Relaxed structures: Im-3m Li(110) on Pnma Ir3Si4(100)

12 cells of Li(110) on 5 of Ir3Si4(100), with [1-1-5] along [02-1]; the film is strained by +4.0% and +0.4% in the plane and −2.4% along its normal. The learned potential PET-MAD placed the film on the substrate, for up to three pairs of terminations. DFT then relaxed up to 6 Å on each side of the interface, with the rest of the substrate held and the rest of the film rigid, and the same atoms of each slab alone.

The interface (Ir60Li60Si80), relaxed in r2SCAN+rVV10:
200
Lattice="-7.382 5.7901 0 -3.691 -11.5802 0 0 0 43.2" pbc="T T F"
Si -10.154 -5.339 7.601
Si -6.463 -5.339 7.601
Si -2.772 -5.339 7.601
Si -6.463 0.451 7.601
Si -2.772 0.451 7.601
Si -4.617 -8.124 8.51
Si -8.308 -2.334 8.51
Si -4.617 -2.334 8.51
Si -0.926 -2.334 8.51
Si -4.617 3.456 8.51
Ir -8.309 -5.838 9.085
Ir -4.618 -5.838 9.085
Ir -8.309 -0.048 9.085
Ir -4.618 -0.048 9.085
Ir -0.927 -0.048 9.085
Ir -6.464 -9.378 9.161
Ir -10.155 -3.587 9.161
Ir -6.464 -3.588 9.161
Ir -2.773 -3.587 9.161
Ir -6.464 2.203 9.161
Si -6.463 -7.09 10.096
Si -2.772 -7.089 10.096
Si -6.463 -1.299 10.096
Si -2.772 -1.299 10.096
Si -6.463 4.491 10.096
Si -4.617 -9.938 10.879
Si -8.308 -4.148 10.879
Si -4.617 -4.148 10.879
Si -8.308 1.642 10.879
Si -4.617 1.642 10.879
Ir -6.464 -8.667 11.941
Ir -2.773 -8.667 11.941
Ir -8.307 -6.411 11.934
Ir -4.616 -6.411 11.934
Ir -6.464 -2.877 11.941
Ir -2.773 -2.877 11.941
Ir -8.307 -0.621 11.934
Ir -4.616 -0.621 11.934
Ir -0.925 -0.621 11.934
Ir -6.464 2.914 11.941
Si -10.152 -5.146 12.503
Si -6.461 -5.146 12.503
Si -2.77 -5.146 12.503
Si -6.461 0.644 12.503
Si -2.77 0.644 12.503
Si -4.614 -8.238 13.512
Si -8.305 -2.448 13.512
Si -4.614 -2.448 13.512
Si -0.923 -2.448 13.512
Si -4.614 3.342 13.512
Si -8.305 -5.638 14.286
Si -4.614 -5.638 14.286
Si -8.305 0.152 14.286
Si -4.614 0.152 14.286
Si -0.923 0.152 14.286
Ir -10.15 -4.026 14.631
Ir -6.459 -4.026 14.631
Ir -2.768 -4.026 14.631
Ir -6.459 1.764 14.631
Ir -2.768 1.764 14.631
Ir -8.305 -7.555 15.815
Ir -4.614 -7.555 15.815
Ir -8.305 -1.765 15.815
Ir -4.614 -1.765 15.815
Ir -0.923 -1.765 15.815
Si -10.15 -5.942 16.16
Si -6.459 -5.942 16.16
Si -2.768 -5.942 16.16
Si -6.459 -0.152 16.16
Si -2.768 -0.152 16.16
Si -6.459 -9.132 16.934
Si -10.15 -3.342 16.934
Si -6.459 -3.342 16.934
Si -2.768 -3.342 16.934
Si -6.459 2.448 16.934
Si -8.305 -6.436 17.932
Si -4.614 -6.436 17.932
Si -8.305 -0.646 17.932
Si -4.614 -0.646 17.932
Si -0.923 -0.646 17.932
Ir -4.614 -8.683 18.545
Ir -10.15 -5.17 18.505
Ir -6.459 -5.17 18.505
Ir -2.768 -5.17 18.505
Ir -8.305 -2.893 18.545
Ir -4.614 -2.893 18.545
Ir -0.923 -2.893 18.545
Ir -6.459 0.62 18.505
Ir -2.768 0.62 18.505
Ir -4.614 2.897 18.545
Si -6.459 -7.431 19.561
Si -2.768 -7.431 19.561
Si -6.459 -1.641 19.561
Si -2.768 -1.641 19.561
Si -6.459 4.149 19.561
Si -4.607 -10.309 20.339
Si -8.302 -4.522 20.339
Si -4.616 -4.519 20.339
Si -8.308 1.267 20.335
Si -4.603 1.262 20.333
Ir -10.145 -5.789 21.336
Ir -6.457 -5.787 21.344
Ir -2.768 -5.784 21.338
Ir -6.457 0.002 21.317
Ir -2.755 0.002 21.341
Ir -4.606 -8.054 21.363
Ir -8.306 -2.268 21.36
Ir -4.616 -2.262 21.361
Ir -0.918 -2.268 21.363
Ir -4.606 3.522 21.358
Si -6.451 2.243 21.948
Si -6.45 -9.33 21.97
Si -10.147 -3.547 21.982
Si -6.462 -3.541 21.977
Si -2.771 -3.537 21.975
Si -8.305 -6.211 22.971
Si -4.614 -6.202 22.974
Si -8.304 -0.415 22.954
Si -4.606 -0.407 22.959
Si -0.903 -0.43 22.983
Si -4.606 -8.807 23.7
Si -8.31 -3.016 23.705
Si -4.633 -2.992 23.701
Si -8.266 2.738 23.686
Si -4.632 2.761 23.692
Ir -6.442 1.167 24.045
Ir -10.153 -4.574 24.105
Ir -6.449 -4.523 24.109
Ir -2.787 -4.54 24.095
Ir -2.762 1.245 24.085
Ir -8.416 -6.97 25.174
Ir -4.609 -6.954 25.184
Ir -8.368 -1.154 25.166
Ir -0.788 -1.222 25.187
Ir -4.602 -1.135 25.18
Si -2.732 -2.496 25.449
Si -6.505 -8.285 25.518
Si -2.79 -8.383 25.583
Si -6.471 -2.496 25.619
Si -6.424 3.043 25.648
Li -4.697 -9.974 26.107
Li -8.288 -4.175 26.078
Li -4.575 -4.142 26.108
Li -4.463 1.458 26.08
Li -8.439 1.557 26.087
Li -6.538 0.17 26.464
Li -6.505 -5.898 26.608
Li -2.846 -5.993 26.737
Li -10.126 -5.695 26.662
Li -2.618 -0.284 26.657
Li -8.028 -1.736 27.771
Li -4.695 3.603 27.79
Li -5.058 -1.382 27.913
Li -7.6 3.587 27.963
Li -5.53 -7.982 28.076
Li -2.871 -2.664 28.322
Li -6.413 -3.63 28.371
Li -2.919 -8.555 28.474
Li -4.466 -5.415 28.842
Li -3.139 0.996 28.802
Li -5.986 1.252 28.771
Li -4.118 -11.188 28.904
Li -8.389 -5.441 28.869
Li -8.809 0.67 28.91
Li -4.698 -9.551 31.028
Li -9.927 -6.656 31.028
Li -6.851 -6.656 31.028
Li -3.776 -6.656 31.028
Li -9.005 -3.761 31.028
Li -5.929 -3.761 31.028
Li -2.853 -3.761 31.028
Li -8.082 -0.866 31.028
Li -5.006 -0.866 31.028
Li -1.93 -0.866 31.028
Li -7.159 2.03 31.028
Li -4.083 2.03 31.028
Li -3.622 -10.997 33.4
Li -5.775 -8.102 33.4
Li -2.699 -8.102 33.4
Li -7.928 -5.207 33.4
Li -4.852 -5.207 33.4
Li -1.776 -5.207 33.4
Li -7.005 -2.312 33.4
Li -3.93 -2.312 33.4
Li -0.854 -2.312 33.4
Li -6.083 0.583 33.4
Li -3.007 0.583 33.4
Li -5.16 3.478 33.4
Li -4.696 -9.545 35.725
Li -9.925 -6.65 35.725
Li -6.849 -6.65 35.725
Li -3.774 -6.65 35.725
Li -9.002 -3.755 35.725
Li -5.927 -3.755 35.725
Li -2.851 -3.755 35.725
Li -8.08 -0.86 35.725
Li -5.004 -0.86 35.725
Li -1.928 -0.86 35.725
Li -7.157 2.036 35.725
Li -4.081 2.035 35.725

The strained slab of Im-3m Li(110) alone (Li60), relaxed in r2SCAN+rVV10:
60
Lattice="-7.382 5.7901 0 -3.691 -11.5802 0 0 0 22.4" pbc="T T F"
Li -4.649 -9.466 6.505
Li -9.878 -6.571 6.505
Li -6.802 -6.571 6.505
Li -3.727 -6.571 6.505
Li -8.955 -3.676 6.505
Li -5.88 -3.676 6.505
Li -2.804 -3.676 6.505
Li -8.033 -0.781 6.505
Li -4.957 -0.781 6.505
Li -1.881 -0.781 6.505
Li -7.11 2.114 6.505
Li -4.034 2.114 6.505
Li -3.573 -10.918 8.829
Li -5.726 -8.023 8.829
Li -2.651 -8.023 8.829
Li -7.88 -5.128 8.829
Li -4.804 -5.128 8.829
Li -1.728 -5.128 8.829
Li -6.957 -2.232 8.829
Li -3.881 -2.232 8.829
Li -0.805 -2.232 8.829
Li -6.034 0.662 8.829
Li -2.958 0.662 8.829
Li -5.111 3.558 8.829
Li -4.651 -9.473 11.197
Li -9.88 -6.577 11.197
Li -6.804 -6.577 11.197
Li -3.728 -6.577 11.197
Li -8.957 -3.682 11.197
Li -5.881 -3.682 11.197
Li -2.805 -3.682 11.197
Li -8.034 -0.787 11.197
Li -4.958 -0.787 11.197
Li -1.883 -0.787 11.197
Li -7.112 2.108 11.197
Li -4.036 2.108 11.197
Li -3.575 -10.919 13.57
Li -5.728 -8.024 13.57
Li -2.652 -8.024 13.57
Li -7.881 -5.129 13.57
Li -4.805 -5.129 13.57
Li -1.729 -5.129 13.57
Li -6.958 -2.234 13.57
Li -3.882 -2.234 13.57
Li -0.806 -2.234 13.57
Li -6.035 0.661 13.57
Li -2.959 0.661 13.57
Li -5.112 3.556 13.57
Li -4.649 -9.466 15.895
Li -9.878 -6.571 15.895
Li -6.802 -6.571 15.895
Li -3.726 -6.571 15.895
Li -8.955 -3.676 15.895
Li -5.879 -3.676 15.895
Li -2.803 -3.676 15.895
Li -8.032 -0.781 15.895
Li -4.956 -0.781 15.895
Li -1.881 -0.781 15.895
Li -7.11 2.114 15.895
Li -4.034 2.114 15.895

The interface (Ir60Li60Si80), relaxed in r2SCAN+rVV10:
200
Lattice="-7.382 5.7901 0 -3.691 -11.5802 0 0 0 43.2" pbc="T T F"
Si -4.613 -9.004 7.589
Si -8.304 -3.214 7.589
Si -4.613 -3.214 7.589
Si -8.304 2.576 7.589
Si -4.613 2.576 7.589
Ir -10.151 -4.603 7.928
Ir -6.46 -4.603 7.928
Ir -2.769 -4.603 7.928
Ir -6.46 1.188 7.928
Ir -2.769 1.188 7.928
Ir -8.306 -7.034 8.984
Ir -4.615 -7.034 8.984
Ir -8.306 -1.244 8.984
Ir -4.615 -1.244 8.984
Ir -0.924 -1.244 8.984
Si -6.46 -8.523 9.323
Si -2.769 -8.523 9.323
Si -6.46 -2.733 9.323
Si -2.769 -2.733 9.323
Si -6.46 3.057 9.323
Si -10.149 -5.402 10.092
Si -6.458 -5.402 10.092
Si -2.767 -5.402 10.092
Si -6.458 0.388 10.092
Si -2.767 0.388 10.092
Si -4.612 -8.045 11.091
Si -8.303 -2.255 11.091
Si -4.612 -2.255 11.091
Si -0.921 -2.255 11.091
Si -4.612 3.535 11.091
Ir -6.46 -9.324 11.676
Ir -8.307 -5.781 11.714
Ir -4.616 -5.781 11.714
Ir -10.151 -3.534 11.676
Ir -6.46 -3.534 11.676
Ir -2.769 -3.534 11.676
Ir -8.307 0.01 11.714
Ir -4.616 0.01 11.714
Ir -0.925 0.01 11.714
Ir -6.46 2.257 11.676
Si -6.459 -7.044 12.72
Si -2.768 -7.044 12.72
Si -6.459 -1.254 12.72
Si -2.768 -1.254 12.72
Si -6.459 4.536 12.72
Si -4.614 -9.939 13.473
Si -8.305 -4.149 13.473
Si -4.614 -4.149 13.473
Si -8.305 1.641 13.473
Si -4.614 1.641 13.473
Ir -6.459 -8.687 14.489
Ir -2.768 -8.687 14.489
Ir -8.305 -6.41 14.53
Ir -4.614 -6.41 14.53
Ir -6.459 -2.897 14.489
Ir -2.768 -2.897 14.489
Ir -8.305 -0.62 14.53
Ir -4.614 -0.62 14.53
Ir -0.923 -0.62 14.53
Ir -6.459 2.893 14.489
Si -10.15 -5.144 15.102
Si -6.459 -5.144 15.102
Si -2.768 -5.144 15.102
Si -6.459 0.646 15.102
Si -2.768 0.646 15.102
Si -4.614 -8.238 16.1
Si -8.305 -2.448 16.1
Si -4.614 -2.448 16.1
Si -0.923 -2.448 16.1
Si -4.614 3.342 16.1
Si -8.305 -5.638 16.874
Si -4.614 -5.638 16.874
Si -8.305 0.152 16.874
Si -4.614 0.152 16.874
Si -0.923 0.152 16.874
Ir -10.15 -4.026 17.219
Ir -6.459 -4.026 17.219
Ir -2.768 -4.026 17.219
Ir -6.459 1.764 17.219
Ir -2.768 1.764 17.219
Ir -8.305 -7.555 18.404
Ir -4.614 -7.555 18.404
Ir -8.305 -1.765 18.404
Ir -4.614 -1.765 18.404
Ir -0.923 -1.765 18.404
Si -10.15 -5.942 18.748
Si -6.459 -5.942 18.748
Si -2.768 -5.942 18.748
Si -6.459 -0.152 18.748
Si -2.768 -0.152 18.748
Si -6.459 -9.132 19.523
Si -10.15 -3.342 19.523
Si -6.459 -3.342 19.523
Si -2.768 -3.342 19.523
Si -6.459 2.448 19.523
Si -8.306 -6.435 20.53
Si -4.613 -6.434 20.532
Si -8.304 -0.648 20.533
Si -4.615 -0.647 20.529
Si -0.923 -0.646 20.528
Ir -4.611 -8.687 21.115
Ir -10.15 -5.172 21.097
Ir -6.462 -5.174 21.096
Ir -2.765 -5.177 21.097
Ir -8.306 -2.897 21.13
Ir -4.613 -2.905 21.1
Ir -6.459 0.615 21.094
Ir -2.77 0.618 21.087
Ir -8.302 2.886 21.1
Ir -4.614 2.894 21.126
Si -6.457 -7.433 22.166
Si -2.766 -7.43 22.183
Si -2.765 -1.653 22.157
Si -6.461 -1.642 22.169
Si -6.458 4.149 22.162
Si -4.614 -10.253 22.945
Si -4.594 -4.454 22.947
Si -8.304 -4.479 22.952
Si -8.318 1.314 22.951
Si -4.598 1.33 22.957
Ir -4.609 -8.011 23.898
Ir -10.18 -5.758 23.939
Ir -6.429 -5.751 23.932
Ir -2.783 -5.742 23.944
Ir -8.29 -2.211 23.929
Ir -4.627 -2.207 23.868
Ir -0.914 -2.22 23.861
Ir -2.749 0.047 23.905
Ir -6.432 0.055 23.934
Ir -4.609 3.593 23.924
Si -6.472 -9.301 24.611
Si -10.141 -3.515 24.611
Si -6.428 -3.51 24.631
Si -6.457 2.297 24.584
Si -2.776 -3.447 24.653
Si -8.302 -6.04 25.38
Si -4.53 -0.435 25.431
Si -8.286 -0.265 25.402
Si -4.635 -6.205 25.47
Si -0.973 -0.481 25.476
Li -2.69 -7.473 26.118
Li -6.497 -1.657 26.11
Li -6.725 -7.62 26.295
Li -6.181 3.949 26.295
Li -4.595 -8.979 26.356
Li -8.277 -3.306 26.404
Li -1.134 -2.92 26.443
Li -4.423 -2.9 26.456
Li -10.228 -5.083 26.732
Li -6.369 -5.011 26.733
Li -2.779 -5.007 26.702
Li -2.809 0.736 26.724
Li -6.337 0.889 26.692
Li -4.559 -6.292 28.422
Li -4.684 -0.505 28.428
Li -1.008 -0.496 28.36
Li -8.258 -0.384 28.395
Li -8.252 -6.054 28.472
Li -4.439 2.549 28.512
Li -9.692 -3.146 28.82
Li -6.376 -3.123 28.812
Li -5.315 -9.133 28.917
Li -3.02 -3.117 28.85
Li -7.29 2.603 28.901
Li -4.034 -10.454 31.025
Li -6.187 -7.559 31.025
Li -3.111 -7.559 31.025
Li -8.34 -4.664 31.025
Li -5.264 -4.664 31.025
Li -2.188 -4.664 31.025
Li -7.417 -1.769 31.025
Li -4.341 -1.769 31.025
Li -1.266 -1.769 31.025
Li -6.494 1.126 31.025
Li -3.419 1.126 31.025
Li -5.572 4.021 31.025
Li -5.11 -9.006 33.398
Li -10.339 -6.111 33.398
Li -7.263 -6.111 33.398
Li -4.188 -6.111 33.398
Li -9.417 -3.216 33.398
Li -6.341 -3.216 33.398
Li -3.265 -3.216 33.398
Li -8.494 -0.321 33.398
Li -5.418 -0.321 33.398
Li -2.342 -0.321 33.398
Li -7.571 2.574 33.398
Li -4.495 2.574 33.398
Li -4.032 -10.448 35.722
Li -6.185 -7.553 35.722
Li -3.109 -7.553 35.722
Li -8.338 -4.658 35.722
Li -5.262 -4.658 35.722
Li -2.186 -4.658 35.722
Li -7.415 -1.763 35.722
Li -4.339 -1.763 35.722
Li -1.263 -1.763 35.722
Li -6.492 1.132 35.722
Li -3.416 1.132 35.722
Li -5.57 4.027 35.722

The interface (Ir60Li60Si80), relaxed in r2SCAN+rVV10:
200
Lattice="-7.382 5.7901 0 -3.691 -11.5802 0 0 0 43.2" pbc="T T F"
Si -4.619 -9.828 7.456
Si -8.31 -4.038 7.456
Si -4.619 -4.038 7.456
Si -8.31 1.752 7.456
Si -4.619 1.752 7.456
Ir -8.313 -6.416 8.34
Ir -4.622 -6.416 8.34
Ir -8.313 -0.626 8.34
Ir -4.622 -0.626 8.34
Ir -0.931 -0.626 8.34
Ir -6.465 -8.637 8.388
Ir -2.774 -8.637 8.388
Ir -6.465 -2.847 8.388
Ir -2.774 -2.847 8.388
Ir -6.465 2.943 8.388
Si -10.158 -5.165 8.781
Si -6.467 -5.165 8.781
Si -2.776 -5.165 8.781
Si -6.467 0.625 8.781
Si -2.776 0.625 8.781
Si -4.617 -8.261 9.912
Si -8.308 -2.47 9.912
Si -4.617 -2.47 9.912
Si -0.926 -2.47 9.912
Si -4.617 3.32 9.912
Si -8.307 -5.638 10.626
Si -4.616 -5.638 10.626
Si -8.307 0.152 10.626
Si -4.616 0.152 10.626
Si -0.925 0.152 10.626
Ir -10.152 -4.071 11.016
Ir -6.461 -4.071 11.016
Ir -2.77 -4.071 11.016
Ir -6.461 1.72 11.016
Ir -2.77 1.719 11.016
Ir -8.306 -7.554 12.191
Ir -4.615 -7.554 12.191
Ir -8.306 -1.763 12.191
Ir -4.615 -1.763 12.191
Ir -0.924 -1.764 12.191
Si -10.15 -5.942 12.536
Si -6.459 -5.942 12.536
Si -2.768 -5.942 12.536
Si -6.459 -0.152 12.536
Si -2.768 -0.152 12.536
Si -6.459 -9.132 13.31
Si -10.15 -3.342 13.31
Si -6.459 -3.342 13.31
Si -2.768 -3.342 13.31
Si -6.459 2.448 13.31
Si -8.305 -6.436 14.308
Si -4.614 -6.436 14.308
Si -8.305 -0.646 14.308
Si -4.614 -0.646 14.308
Si -0.923 -0.646 14.308
Ir -4.614 -8.683 14.921
Ir -10.15 -5.17 14.881
Ir -6.459 -5.17 14.881
Ir -2.768 -5.17 14.881
Ir -8.305 -2.893 14.921
Ir -4.614 -2.893 14.921
Ir -0.923 -2.893 14.921
Ir -6.459 0.62 14.881
Ir -2.768 0.62 14.881
Ir -4.614 2.897 14.921
Si -6.459 -7.431 15.937
Si -2.768 -7.431 15.937
Si -6.459 -1.641 15.937
Si -2.768 -1.641 15.937
Si -6.459 4.149 15.937
Si -4.614 -10.326 16.69
Si -8.305 -4.536 16.69
Si -4.614 -4.536 16.69
Si -8.305 1.254 16.69
Si -4.614 1.254 16.69
Ir -4.614 -8.065 17.747
Ir -10.15 -5.788 17.706
Ir -6.459 -5.788 17.706
Ir -2.768 -5.788 17.706
Ir -8.305 -2.275 17.747
Ir -4.614 -2.275 17.747
Ir -0.923 -2.275 17.747
Ir -6.459 0.002 17.706
Ir -2.768 0.002 17.706
Ir -4.614 3.515 17.747
Si -6.459 -9.331 18.319
Si -10.15 -3.541 18.319
Si -6.459 -3.541 18.319
Si -2.768 -3.541 18.319
Si -6.459 2.249 18.319
Si -8.305 -6.237 19.317
Si -4.614 -6.237 19.317
Si -8.305 -0.447 19.317
Si -4.614 -0.447 19.317
Si -0.923 -0.447 19.317
Si -4.616 -8.84 20.096
Si -8.301 -3.042 20.099
Si -4.618 -3.045 20.095
Si -8.306 2.736 20.093
Si -4.617 2.746 20.102
Ir -10.145 -4.649 20.434
Ir -6.464 -4.642 20.445
Ir -2.78 -4.648 20.438
Ir -6.459 1.144 20.44
Ir -2.776 1.152 20.447
Ir -8.295 -6.93 21.638
Ir -4.622 -6.922 21.606
Ir -0.924 -1.154 21.598
Ir -8.295 -1.133 21.622
Ir -4.604 -1.127 21.608
Si -6.457 -8.527 21.984
Si -2.766 -8.511 21.956
Si -6.452 -2.726 21.974
Si -2.773 -2.729 21.961
Si -6.461 3.06 21.969
Si -10.12 -5.394 22.735
Si -2.767 -5.385 22.744
Si -6.482 -5.368 22.777
Si -6.472 0.409 22.763
Si -2.772 0.407 22.764
Si -4.612 -8.002 23.761
Si -8.291 -2.251 23.79
Si -4.623 -2.182 23.774
Si -0.946 -2.249 23.779
Si -4.604 3.545 23.817
Ir -6.408 -9.303 24.3
Ir -10.174 -3.508 24.251
Ir -6.425 -3.494 24.289
Ir -2.819 -3.509 24.263
Ir -0.89 0.014 24.282
Ir -6.471 2.285 24.264
Ir -8.325 -5.773 24.423
Ir -4.614 -5.767 24.351
Ir -8.322 0.018 24.389
Ir -4.626 0.059 24.365
Si -6.467 -7.069 25.31
Si -2.743 -7.103 25.274
Si -2.747 -1.258 25.304
Si -6.462 -1.296 25.397
Si -6.497 4.434 25.373
Li -8.316 -3.405 26.192
Li -1.129 -3.326 26.21
Li -4.574 -2.976 26.249
Li -4.464 2.382 26.232
Li -4.591 -8.533 26.347
Li -10.344 -4.994 26.395
Li -6.577 0.897 26.354
Li -6.184 -4.996 26.5
Li -3.255 -5.144 26.571
Li -1.972 0.663 26.568
Li -8.354 -0.601 27.032
Li -4.495 -0.304 26.985
Li -8.321 -6.516 27.121
Li -6.976 4.074 28.208
Li -2.696 -1.702 28.441
Li -6.412 -1.79 28.474
Li -2.85 -7.582 28.606
Li -5.957 -7.228 28.555
Li -3.8 -10.384 29.027
Li -1.654 -4.454 29.01
Li -8.008 -4.409 28.98
Li -4.735 -4.382 29.017
Li -6.056 1.332 29.019
Li -3.058 1.53 28.956
Li -4.695 -8.806 31.163
Li -9.924 -5.911 31.163
Li -6.848 -5.911 31.163
Li -3.772 -5.911 31.163
Li -9.001 -3.016 31.163
Li -5.925 -3.016 31.163
Li -2.849 -3.016 31.163
Li -8.078 -0.121 31.163
Li -5.003 -0.121 31.163
Li -1.927 -0.121 31.163
Li -7.156 2.774 31.163
Li -4.08 2.774 31.163
Li -3.619 -10.252 33.536
Li -8.847 -7.357 33.536
Li -5.772 -7.357 33.536
Li -2.696 -7.357 33.536
Li -7.925 -4.462 33.536
Li -4.849 -4.462 33.536
Li -1.773 -4.462 33.536
Li -7.002 -1.567 33.536
Li -3.926 -1.567 33.536
Li -0.85 -1.567 33.536
Li -6.079 1.328 33.536
Li -3.003 1.328 33.536
Li -4.693 -8.8 35.861
Li -9.922 -5.905 35.861
Li -6.846 -5.905 35.861
Li -3.77 -5.905 35.861
Li -8.999 -3.01 35.861
Li -5.923 -3.01 35.861
Li -2.847 -3.01 35.861
Li -8.076 -0.115 35.861
Li -5 -0.115 35.861
Li -1.925 -0.115 35.861
Li -7.154 2.78 35.861
Li -4.078 2.78 35.861
